Relaxed structures from a DFT study of interstitial O near the interface of amorphous Al2O3 on amorphous InGa3Zn2O8

They can include metastable forms and reference structures, such as a clean host or a free molecule. Learned potentials proposed many of the starting structures, and made any amorphous part.

A periodic cell (Al52Ga30In10O159Zn20, net moment 2 μB), relaxed in r2SCAN:
271
Lattice="11 0 0 0 11 0 0 0 25.3497" pbc="T T T"
O 9.79 4.854 0.209
O 7.894 9.364 0.211
In 2.571 3.925 0.292
O 0.351 9.985 0.279
Ga 8.239 3.824 0.383
Zn 7.477 0.309 0.581
Zn 3.683 0.767 0.666
O 5.621 7.219 0.722
Ga 9.625 9.135 0.939
Ga 3.518 7.307 0.998
Ga 5.716 5.29 1.055
O 3.792 5.442 1.139
O 5.905 3.229 1.185
In 0.139 6.216 1.198
O 1.591 7.802 1.218
Zn 10.826 3.048 1.535
O 3.049 2.375 1.639
O 7.723 5.383 1.551
O 0.371 1.138 1.716
O 3.354 10.197 1.714
O 8.896 2.788 1.794
Zn 1.508 9.786 1.88
O 9.01 10.543 2.141
O 6.307 0.403 2.153
O 9.855 7.701 2.308
O 0.705 4.544 2.388
Ga 6.056 2.136 2.619
O 3.921 7.882 2.792
O 5.848 5.574 2.973
Zn 8.335 6.537 3.028
Ga 10.306 0.482 3.062
O 7.217 8.072 3.198
Ga 2.781 2.063 3.399
Zn 8.602 3.736 3.379
Ga 5.582 7.36 3.428
O 0.363 9.874 3.533
Ga 3.836 9.931 3.455
In 7.267 10.09 3.468
O 4.63 2.545 3.856
Zn 4.637 4.548 3.935
O 0.965 6.779 3.925
Ga 10.726 8.123 3.928
O 7.207 2.458 4.048
O 2.787 0.397 4.084
Ga 1.232 4.865 4.114
O 10.009 1.814 4.335
O 8.726 5.269 4.431
Zn 2.796 7.206 4.355
O 5.387 9.868 4.429
O 1.758 2.999 4.568
O 3.064 5.272 4.76
O 8.567 10.684 4.987
O 2.914 8.999 5.056
Zn 1.532 10.412 5.095
O 5.084 7.317 5.233
Ga 8.323 1.524 5.258
Ga 5.516 2.475 5.55
O 10.003 8.023 5.592
O 5.871 4.294 5.663
Zn 10.723 2.906 5.85
O 0.505 4.71 5.863
Ga 4.561 8.943 6.014
O 6.678 1.221 6.24
In 7.768 4.995 6.323
Zn 4.771 5.881 6.401
O 8.782 2.897 6.516
In 2.439 3.866 6.543
Zn 10.716 6.357 6.561
O 4.056 2.447 6.734
In 9.087 9.561 6.69
O 0.516 10.321 6.674
O 4.527 10.503 7.061
O 7.064 9.172 7.261
O 0.962 2.443 7.441
Ga 6.318 10.83 7.432
O 9.174 5.825 7.532
O 1.315 7.079 7.455
O 6.273 6.065 7.656
Ga 0.842 8.773 7.74
Zn 1.527 0.573 7.761
O 3.631 5.109 7.769
O 4.165 8.101 7.84
O 8.833 0.254 8.087
Ga 4.449 1.928 8.446
In 8.013 2.21 8.451
O 10.103 8.862 8.463
Zn 2.867 6.739 8.678
Ga 3.84 9.819 8.742
O 6.113 1.163 8.771
In 6.152 7.845 8.807
O 3.137 0.784 8.942
Ga 5.414 4.851 8.916
O 1.981 9.614 8.87
O 7.114 4.019 8.977
Ga 0.355 2.738 9.197
Zn 8.789 5.111 9.26
O 9.628 3.22 9.512
O 0.221 0.897 9.743
O 4.514 3.308 9.665
O 5.463 9.699 9.697
O 1.619 3.954 9.794
Ga 9.583 10.922 9.778
Ga 9.496 7.898 9.891
O 4.867 6.307 9.978
O 7.768 7.347 10.005
Zn 1.874 0.079 10.383
O 10.045 6.23 10.399
Zn 6.302 0.229 10.596
O 8.207 0.976 10.586
O 2.097 6.962 10.588
Ga 3.086 3.351 10.806
O 9.816 9.463 10.977
In 0.772 5.419 11.131
O 2.983 9.824 11.295
O 2.46 1.774 11.546
In 9.143 2.567 11.638
Zn 7.877 6.297 11.722
Ga 4.467 6.359 11.772
Ga 2.217 8.299 11.88
O 10.993 3.528 11.954
O 3.522 4.683 12.034
O 5.314 1.023 12.072
O 8.22 4.437 12.131
O 6.111 6.865 12.431
Zn 3.671 0.171 12.514
O 10.306 1.096 12.828
Ga 1.085 1.566 12.811
Ga 9.875 9.088 12.815
O 3.516 7.477 12.965
O 8.539 7.807 12.976
O 0.662 8.331 12.988
O 0.651 5.64 13.256
Ga 6.195 1.856 13.407
O 1.965 0.065 13.498
Ga 6.776 8.222 13.531
O 8.04 2.111 13.626
O 5.994 3.668 13.667
Al 0.073 4.053 13.66
Zn 4.114 4.125 13.747
Al 7.838 4.071 13.819
O 6.611 10.018 13.769
O 1.308 2.867 14.066
Al 0.742 7.049 14.248
O 9.74 10.018 14.397
Ga 9.466 0.94 14.573
O 9.575 4.037 14.583
O 7.529 5.58 14.787
Al 3.777 7.497 14.814
O 4.24 5.696 15
O 5.552 1.342 15.115
O 5.817 7.598 15.085
O 3.402 9.305 15.068
Al 2.029 10.466 15.132
O 2.124 6.782 15.252
O 10.38 7.27 15.309
Al 6.524 10.828 15.305
O 3.329 3.42 15.489
Al 5.912 5.771 15.612
Al 8.822 6.473 15.699
Al 1.483 2.503 15.833
O 8.121 0.348 15.905
O 10.582 1.9 15.873
Al 2.595 5.12 15.864
Al 9.986 8.988 15.881
O 2.325 0.95 16.023
O 0.701 9.652 16.042
Al 4.838 2.686 16.145
O 0.895 4.276 16.131
O 8.324 8.199 16.073
Al 9.902 3.567 16.377
O 5.874 4.108 16.473
O 5.796 9.79 16.505
Al 6.649 8.195 16.721
Al 4.122 9.372 16.709
O 8.191 2.86 16.915
O 9.082 5.185 16.923
O 4.118 7.653 16.957
O 6.769 6.349 17.169
Al 7.409 4.404 17.339
Al 8.079 1.203 17.468
O 4.396 1.92 17.627
O 2.731 5.315 17.606
O 2.952 10.187 17.621
O 1.635 2.517 17.795
Al 1.201 9.622 17.778
Al 2.768 1.016 17.904
Al 2.981 6.992 18.117
O 10.403 3.461 18.22
Al 1.279 4.334 18.203
O 1.504 7.953 18.245
O 10.298 9.101 18.155
O 6.649 0.597 18.306
O 6.973 8.514 18.443
O 9.474 0.817 18.49
O 0.989 0.2 18.611
Al 0.032 1.808 18.58
O 0.232 5.734 18.594
Al 7.358 6.816 18.928
Al 10.849 7.43 18.903
Al 9.582 5.037 18.951
O 7.653 4.722 19.068
O 9.111 6.848 19.129
Al 5.227 1.535 19.169
Al 6.481 10.022 19.355
Al 9.565 10.258 19.37
O 3.472 0.926 19.638
O 4.822 9.292 19.61
O 3.606 6.803 19.726
O 1.969 4.229 19.988
O 6.054 6.369 20.032
O 6.044 2.833 20.119
O 8.06 10.082 20.224
O 0.551 1.904 20.302
Al 1.113 0.155 20.493
O 5.722 0.368 20.542
Al 6.213 4.625 20.47
Al 5.033 7.785 20.614
O 2.246 9.747 20.59
Al 3.944 10.483 20.647
O 9.898 4.675 20.702
Al 3.055 5.455 20.667
O 0.283 7.471 20.711
O 10.576 10.277 20.789
Al 1.432 3.066 21.249
O 4.444 4.583 21.328
Al 6.639 1.587 21.506
O 6.416 8.48 21.543
Al 0.146 5.694 21.63
Al 1.916 8.264 21.594
O 8.325 2.128 21.729
O 1.869 6.368 21.689
Al 8.82 3.884 21.854
O 7.295 4.812 21.93
O 3.735 8.171 21.896
Al 7.699 9.55 21.898
O 2.829 2.406 22.164
O 1.138 0.379 22.282
O 0.755 4.143 22.439
O 4.022 10.906 22.493
Al 4.253 3.353 22.598
Al 10.729 10.203 22.63
O 7.065 0.051 22.734
O 9.211 9.043 22.736
O 5.744 2.427 22.788
Al 2.608 0.84 23.028
O 10.128 6.046 22.994
O 0.95 8.847 23.055
Al 6.731 5.704 23.386
O 5.163 6.359 23.373
Al 8.852 1.728 23.456
O 9.436 3.433 23.453
Al 4.36 7.866 23.493
Al 5.473 10.777 23.542
Al 9.393 7.476 23.617
O 10.107 0.527 23.866
Al 10.918 4.321 24.101
O 7.719 7.051 24.055
O 5.516 9.109 24.127
O 4.146 3.436 24.352
O 3.018 8.01 24.63
O 2.22 0.681 24.7
Al 5.836 2.662 24.693
O 6.73 4.448 24.66
O 7.708 1.966 24.83
Al 1.202 8.445 24.816
O 5.305 0.878 24.917
O 1.228 5.339 24.913
O 0.556 2.765 25.021
O 10.387 7.79 25.053
Al 6.705 8.165 25.059
Al 0.507 0.897 25.214

A periodic cell (Al52Ga30In10O159Zn20, charge +2), relaxed in r2SCAN:
271
Lattice="11 0 0 0 11 0 0 0 25.3497" pbc="T T T"
O 7.9 9.332 0.222
In 2.485 3.917 0.326
O 0.312 10.016 0.259
Zn 7.441 0.21 0.692
Zn 3.601 0.794 0.672
O 9.117 5.496 0.729
O 5.963 7.071 0.932
Ga 5.587 5.152 0.969
Ga 3.333 7.333 1.021
Ga 9.607 9.132 0.996
O 5.749 3.137 1.149
O 3.717 5.495 1.064
O 1.538 7.892 1.259
In 0.13 6.333 1.411
O 8.883 3.12 1.617
O 0.261 1.107 1.693
O 2.939 2.391 1.672
Zn 10.845 2.99 1.688
O 8.25 5.659 1.731
O 3.333 10.21 1.699
Zn 1.467 10.01 1.851
O 6.242 0.373 2.203
O 8.955 10.581 2.152
O 9.929 7.839 2.431
O 0.58 4.562 2.468
Ga 5.991 2.116 2.623
O 4.027 7.869 2.669
O 5.952 5.345 2.852
Ga 10.254 0.459 3.14
Zn 8.206 4.122 3.095
Ga 5.729 7.201 3.052
O 7.276 8.096 3.299
Ga 3.862 9.922 3.421
Ga 2.784 2.092 3.453
O 0.442 9.995 3.579
In 7.243 10.115 3.562
O 7.318 2.576 3.83
O 4.627 2.542 3.874
O 1.091 6.794 3.851
Ga 10.984 8.235 3.939
Zn 4.715 4.579 4.01
Zn 8.624 7.016 3.993
O 2.856 0.415 4.084
Ga 1.246 4.861 4.157
O 10.039 1.892 4.27
Zn 2.978 7.146 4.288
O 5.375 9.898 4.447
O 1.723 2.987 4.609
O 8.576 5.235 4.553
O 3.072 5.208 4.758
O 2.921 8.976 4.949
O 8.667 10.768 4.942
O 5.049 7.239 5.017
Ga 8.324 1.645 5.128
Zn 1.654 10.483 5.168
O 9.875 7.959 5.4
Ga 5.367 2.438 5.614
O 5.83 4.222 5.711
Zn 10.723 2.899 5.838
O 0.487 4.727 5.878
Ga 4.58 8.875 5.923
O 6.632 1.183 5.996
Zn 4.763 5.949 6.369
O 8.772 2.848 6.517
In 7.702 4.857 6.494
In 2.403 3.875 6.601
O 0.521 10.26 6.649
Zn 10.72 6.346 6.651
In 9.154 9.62 6.667
O 3.953 2.398 6.782
O 4.492 10.472 6.973
O 7.099 9.216 7.164
Ga 6.277 10.842 7.257
O 1.378 7.061 7.372
O 0.93 2.436 7.459
O 9.17 5.812 7.543
O 6.253 6.115 7.612
O 3.661 5.112 7.749
O 4.188 8.082 7.749
Zn 1.456 0.555 7.825
Ga 0.886 8.732 7.754
O 8.95 0.237 8.112
O 10.117 8.699 8.342
Ga 4.453 1.921 8.484
In 8.058 2.159 8.467
O 6.14 1.144 8.636
O 7.123 4.026 8.745
Zn 2.908 6.735 8.691
Ga 3.849 9.822 8.667
In 6.18 7.878 8.768
O 3.161 0.752 8.947
Ga 5.396 4.869 8.87
O 1.996 9.613 8.858
Ga 0.362 2.754 9.234
Zn 8.82 5.106 9.297
O 9.622 3.223 9.525
O 5.457 9.696 9.64
O 4.555 3.312 9.677
O 0.263 0.903 9.757
O 1.647 3.965 9.78
Ga 9.604 10.964 9.838
O 4.861 6.32 9.945
Ga 9.505 7.885 9.855
O 7.781 7.31 9.954
Zn 1.933 0.099 10.419
O 10.072 6.23 10.391
Zn 6.283 0.217 10.546
O 8.186 1.008 10.562
O 2.093 6.98 10.554
Ga 3.108 3.358 10.815
O 9.837 9.453 10.925
In 0.799 5.425 11.143
O 3.01 9.815 11.304
O 2.471 1.789 11.552
In 9.14 2.577 11.669
Zn 7.873 6.319 11.724
Ga 4.471 6.367 11.753
O 10.998 3.533 11.943
Ga 2.217 8.301 11.873
O 5.318 1.021 12.032
O 3.521 4.7 12.025
O 8.201 4.448 12.109
O 6.107 6.89 12.402
Zn 3.697 0.146 12.544
O 10.304 1.09 12.808
Ga 1.09 1.566 12.814
Ga 9.879 9.089 12.792
O 8.52 7.84 12.931
O 3.504 7.464 12.95
O 0.654 8.326 12.969
O 0.653 5.637 13.255
Ga 6.182 1.862 13.382
O 1.967 0.063 13.491
Ga 6.759 8.239 13.522
O 8.031 2.114 13.609
O 5.984 3.674 13.639
Al 0.062 4.056 13.659
Zn 4.105 4.138 13.75
Al 7.82 4.087 13.809
O 6.575 10.033 13.752
O 1.285 2.863 14.073
Al 0.73 7.049 14.244
O 9.727 10.022 14.373
Ga 9.452 0.941 14.569
O 9.558 4.035 14.573
O 7.513 5.593 14.778
Al 3.761 7.489 14.796
O 4.228 5.698 15.002
O 5.53 1.356 15.091
O 5.797 7.608 15.072
O 3.375 9.294 15.056
Al 2.003 10.459 15.128
O 2.11 6.781 15.25
O 10.352 7.267 15.283
Al 6.497 10.841 15.289
O 3.308 3.423 15.488
Al 5.898 5.779 15.615
Al 8.803 6.472 15.709
Al 1.467 2.499 15.842
O 8.098 0.347 15.896
O 10.559 1.895 15.88
Al 2.576 5.122 15.872
Al 9.965 8.983 15.855
O 2.302 0.939 16.026
O 0.675 9.641 16.039
Al 4.818 2.69 16.142
O 0.871 4.271 16.148
O 8.304 8.206 16.062
Al 9.889 3.571 16.386
O 5.862 4.111 16.47
O 5.77 9.809 16.496
Al 6.624 8.213 16.704
Al 4.099 9.366 16.69
O 8.174 2.854 16.925
O 9.061 5.178 16.926
O 4.122 7.654 16.979
O 6.754 6.364 17.168
Al 7.396 4.397 17.344
Al 8.072 1.196 17.461
O 4.375 1.911 17.624
O 2.716 5.313 17.612
O 2.941 10.167 17.63
O 1.617 2.506 17.803
Al 1.176 9.592 17.779
Al 2.744 0.993 17.9
Al 2.974 6.987 18.131
O 10.373 3.446 18.246
Al 1.271 4.329 18.217
O 1.49 7.928 18.247
O 10.291 9.085 18.184
O 6.635 0.611 18.327
O 6.96 8.546 18.428
O 9.444 0.791 18.508
O 0.983 0.181 18.609
Al 0.012 1.788 18.576
O 0.214 5.705 18.661
Al 7.351 6.846 18.897
Al 9.557 5.024 19.002
Al 10.842 7.422 18.98
O 7.613 4.721 19.08
O 9.086 6.832 19.126
Al 5.197 1.53 19.161
Al 6.487 10.057 19.344
Al 9.543 10.224 19.377
O 3.487 0.898 19.648
O 4.866 9.318 19.694
O 3.599 6.808 19.752
O 2.005 4.221 19.998
O 5.995 2.894 20.097
O 6.079 6.429 20.06
O 0.553 1.874 20.293
O 8.036 10.014 20.259
Al 1.099 0.121 20.488
Al 6.223 4.687 20.462
O 5.772 0.429 20.609
Al 5.011 7.791 20.647
O 2.231 9.706 20.614
Al 3.052 5.47 20.728
O 0.268 7.462 20.724
Al 3.906 10.461 20.68
O 9.836 4.699 20.783
O 10.54 10.304 20.799
Al 1.455 3.028 21.203
Al 6.565 1.789 21.424
O 4.481 4.633 21.382
Al 0.199 5.765 21.583
Al 1.86 8.137 21.562
O 6.356 8.432 21.717
O 8.273 2.167 21.884
O 1.958 6.263 21.854
O 3.726 8.136 21.927
Al 7.717 9.444 21.911
Al 8.82 3.919 22
O 7.255 4.8 21.984
O 2.842 2.392 22.157
O 1.141 0.353 22.29
O 0.693 4.039 22.392
O 4.026 10.87 22.525
Al 4.219 3.388 22.612
Al 10.749 10.15 22.598
O 9.235 8.987 22.729
O 5.708 2.437 22.827
O 7.177 10.944 22.898
Al 2.604 0.828 23.032
O 10.282 6.035 23.075
O 0.933 8.81 23.066
Al 8.477 1.168 23.385
Al 6.714 5.709 23.424
Al 4.321 7.85 23.527
O 5.157 6.356 23.635
Al 9.463 7.454 23.627
Al 5.465 10.688 23.576
O 9.301 3.75 23.737
O 10.035 0.467 23.821
Al 0.018 4.321 23.977
O 7.773 7.016 24.028
O 5.488 9.047 24.248
O 4.075 3.448 24.373
O 2.146 0.77 24.702
Al 5.705 2.571 24.72
O 2.97 8.008 24.659
O 7.627 1.839 24.819
O 6.713 4.471 24.765
Al 1.148 8.477 24.825
O 5.217 0.822 24.911
O 0.413 2.802 25.052
O 1.002 5.301 25.106
O 10.373 7.792 25.113
Al 6.753 8.088 25.078
Al 0.403 0.916 25.163
Ga 8.313 3.606 25.304

A periodic cell (Al52Ga30In10O159Zn20, charge -2), relaxed in r2SCAN:
271
Lattice="11 0 0 0 11 0 0 0 25.3497" pbc="T T T"
In 2.345 3.867 0.237
O 9.86 5.01 0.181
O 7.935 9.325 0.194
O 0.356 10.059 0.309
Zn 7.567 0.22 0.621
O 5.514 7.434 0.597
Zn 3.62 0.79 0.684
Ga 5.183 4.705 0.746
Ga 8.144 4.847 0.714
Ga 3.509 7.425 0.932
O 3.56 5.512 0.999
Ga 9.65 9.111 0.978
O 5.701 2.907 1.078
In 0.23 6.284 1.178
O 1.626 7.889 1.17
Zn 10.484 3.218 1.428
O 7.825 6.457 1.496
O 0.044 1.318 1.611
O 2.94 2.399 1.624
O 3.403 10.143 1.65
O 8.529 3.376 1.796
Zn 1.547 9.819 1.868
O 6.348 0.339 2.156
O 8.983 10.499 2.185
O 0.618 4.571 2.393
Ga 6.013 7.092 2.368
O 10.06 7.807 2.394
O 5.804 5.231 2.517
Ga 6.093 2.072 2.622
O 4.172 7.827 2.695
Ga 10.294 0.485 3.052
Zn 8.578 6.758 3.279
Ga 2.835 2.126 3.411
Ga 3.928 9.864 3.387
O 7.132 8.017 3.482
O 0.441 9.987 3.524
In 7.234 10.029 3.54
Zn 8.375 3.917 3.56
O 4.673 2.573 3.836
O 2.852 0.413 3.947
O 1.208 6.829 3.907
Zn 4.8 4.689 3.971
Ga -0.001 8.191 3.978
O 7.205 2.415 4.08
Ga 1.284 4.901 4.077
O 9.986 1.809 4.314
Zn 3.137 7.145 4.261
O 5.375 10.058 4.51
O 1.718 2.96 4.578
O 8.699 5.389 4.616
O 3.117 5.145 4.738
O 2.925 9.032 4.923
O 8.564 10.667 5.032
Zn 1.654 10.518 5.076
Ga 8.357 1.511 5.29
O 4.915 7.299 5.274
Ga 5.551 2.494 5.527
O 10.139 8.048 5.589
O 5.908 4.325 5.661
Zn 10.776 2.918 5.774
O 0.533 4.74 5.824
Ga 4.569 8.962 5.923
O 6.708 1.254 6.297
O 8.838 2.9 6.522
In 2.483 3.866 6.499
In 7.744 5.026 6.492
Zn 4.733 5.964 6.503
Zn 10.734 6.342 6.577
O 0.604 10.336 6.634
O 4.097 2.438 6.731
In 9.103 9.534 6.702
O 4.515 10.427 7.095
O 7.092 9.179 7.319
O 0.991 2.456 7.435
Ga 6.298 10.817 7.414
O 1.322 7.063 7.5
O 9.211 5.882 7.622
Zn 1.582 0.583 7.739
O 6.263 6.094 7.72
Ga 0.877 8.776 7.7
O 3.639 5.067 7.826
O 4.133 8.061 8.012
O 8.908 0.251 8.101
In 8.042 2.175 8.437
O 10.139 8.847 8.447
Ga 4.477 1.926 8.451
Zn 2.844 6.71 8.739
O 6.128 1.135 8.782
O 7.139 4.01 8.847
Ga 3.835 9.778 8.8
O 3.159 0.789 8.943
Ga 5.412 4.834 8.946
In 6.134 7.86 8.877
O 1.958 9.641 8.873
Ga 0.374 2.732 9.182
Zn 8.842 5.08 9.318
O 9.649 3.218 9.536
O 4.546 3.278 9.707
O 0.228 0.918 9.783
O 1.615 3.933 9.848
O 5.464 9.707 9.768
Ga 9.604 10.931 9.808
Ga 9.52 7.887 9.872
O 7.783 7.378 10.034
O 4.918 6.25 10.057
Zn 1.881 0.07 10.371
O 10.049 6.235 10.462
Zn 6.324 0.238 10.613
O 8.223 0.993 10.597
O 2.096 6.916 10.64
Ga 3.094 3.32 10.829
O 9.829 9.454 10.978
In 0.757 5.377 11.208
O 2.984 9.793 11.28
O 2.471 1.727 11.542
In 9.183 2.572 11.675
Zn 7.878 6.316 11.734
Ga 4.464 6.334 11.827
Ga 2.213 8.281 11.9
O 5.317 1.013 12.093
O 10.983 3.545 12.079
O 8.168 4.428 12.098
O 3.52 4.651 12.065
Zn 3.682 0.133 12.51
O 6.111 6.865 12.467
O 10.304 1.027 12.817
Ga 1.083 1.49 12.796
Ga 9.872 9.094 12.828
O 3.518 7.483 12.996
O 8.533 7.816 12.998
O 0.65 8.329 12.998
O 0.701 5.641 13.306
Ga 6.197 1.837 13.433
O 1.986 -0.001 13.504
O 8.043 2.091 13.622
Ga 6.769 8.22 13.562
O 5.992 3.65 13.681
Al 0.174 4.057 13.849
Zn 4.104 4.082 13.772
Al 7.83 4.077 13.802
O 6.589 10.015 13.796
O 1.392 2.767 14.017
Al 0.739 7.066 14.275
O 9.714 10.003 14.425
Ga 9.45 0.92 14.577
O 9.536 4.032 14.567
O 7.505 5.581 14.782
Al 3.779 7.512 14.856
O 4.215 5.689 14.997
O 5.536 1.335 15.141
O 5.798 7.588 15.11
O 3.438 9.307 15.129
Al 2.061 10.451 15.162
O 2.119 6.825 15.285
O 10.366 7.269 15.324
Al 6.496 10.813 15.339
O 3.319 3.415 15.51
Al 5.888 5.76 15.616
Al 8.807 6.467 15.694
O 10.57 1.914 15.842
Al 1.497 2.508 15.796
O 0.843 4.299 15.802
Al 2.548 5.125 15.823
O 8.095 0.348 15.917
Al 9.977 8.983 15.927
O 2.316 0.958 16.027
O 0.7 9.646 16.03
O 8.305 8.186 16.078
Al 4.814 2.672 16.175
Al 9.844 3.557 16.355
O 5.846 4.098 16.483
O 5.788 9.764 16.533
Al 6.645 8.179 16.741
Al 4.125 9.343 16.816
O 8.156 2.858 16.913
O 9.052 5.176 16.911
O 4.087 7.613 16.984
O 6.742 6.327 17.174
Al 7.381 4.404 17.347
Al 8.025 1.202 17.483
O 2.639 5.279 17.567
O 2.902 10.2 17.607
O 4.356 1.911 17.656
O 1.616 2.59 17.741
Al 1.171 9.624 17.774
Al 2.722 1.024 17.899
Al 2.905 6.951 18.105
O 10.273 9.133 18.12
O 10.401 3.489 18.176
O 1.465 7.952 18.223
O 6.611 0.593 18.32
Al 1.299 4.337 18.366
O 9.463 0.866 18.453
Al 0.011 1.841 18.545
O 6.945 8.479 18.461
O 0.962 0.246 18.553
O 0.227 5.733 18.594
Al 9.571 5.055 18.939
Al 7.336 6.788 18.94
Al 10.83 7.437 18.979
O 7.622 4.707 19.075
O 9.081 6.841 19.071
Al 5.2 1.492 19.183
Al 9.579 10.316 19.335
O 4.704 9.296 19.446
Al 6.445 9.924 19.473
O 3.373 0.916 19.659
O 3.566 6.747 19.698
O 6.024 6.349 20.042
O 6.016 2.798 20.141
O 2.012 4.247 20.056
O 0.587 1.969 20.247
O 8.086 10.186 20.182
Al 1.144 0.208 20.445
O 5.644 0.333 20.536
Al 6.18 4.599 20.49
Al 4.963 7.79 20.473
O 2.162 9.716 20.533
Al 3.858 10.415 20.616
O 9.874 4.719 20.685
O 0.243 7.491 20.697
Al 3.059 5.494 20.804
O 10.571 10.398 20.752
O 6.409 8.656 21.185
Al 1.431 3.074 21.305
O 4.469 4.574 21.366
Al 6.62 1.558 21.511
Al 1.807 8.184 21.515
Al 0.214 5.801 21.593
O 8.303 2.139 21.748
Al 8.82 3.901 21.834
O 3.753 8.238 21.784
Al 7.711 9.599 21.828
O 1.978 6.351 21.873
O 7.261 4.79 21.955
O 1.157 0.463 22.227
O 2.842 2.484 22.281
O 0.68 4.156 22.409
O 3.948 10.885 22.449
O 6.988 0.033 22.645
Al 10.732 10.279 22.569
Al 4.281 3.42 22.696
O 9.195 9.102 22.69
O 5.736 2.422 22.829
Al 2.602 0.867 23.04
O 10.166 6.092 22.979
O 0.916 8.919 23.014
O 5.142 6.36 23.319
Al 6.71 5.708 23.388
Al 4.314 7.861 23.397
Al 5.418 10.709 23.444
Al 8.859 1.811 23.497
O 9.369 3.515 23.458
Al 9.436 7.539 23.564
O 10.126 0.586 23.824
O 7.736 7.077 23.91
O 5.597 9.036 23.907
Al 10.843 4.462 24.037
O 4.226 3.576 24.467
O 3.007 8.118 24.547
O 2.154 0.769 24.704
Al 5.928 2.373 24.69
O 5.15 0.745 24.828
O 7.647 1.728 24.776
O 6.7 4.627 24.849
O 1.221 5.415 24.831
Al 1.198 8.536 24.763
O 0.478 2.853 24.982
O 10.402 7.862 25.027
Al 6.757 8.169 24.955
Al 0.425 0.977 25.193
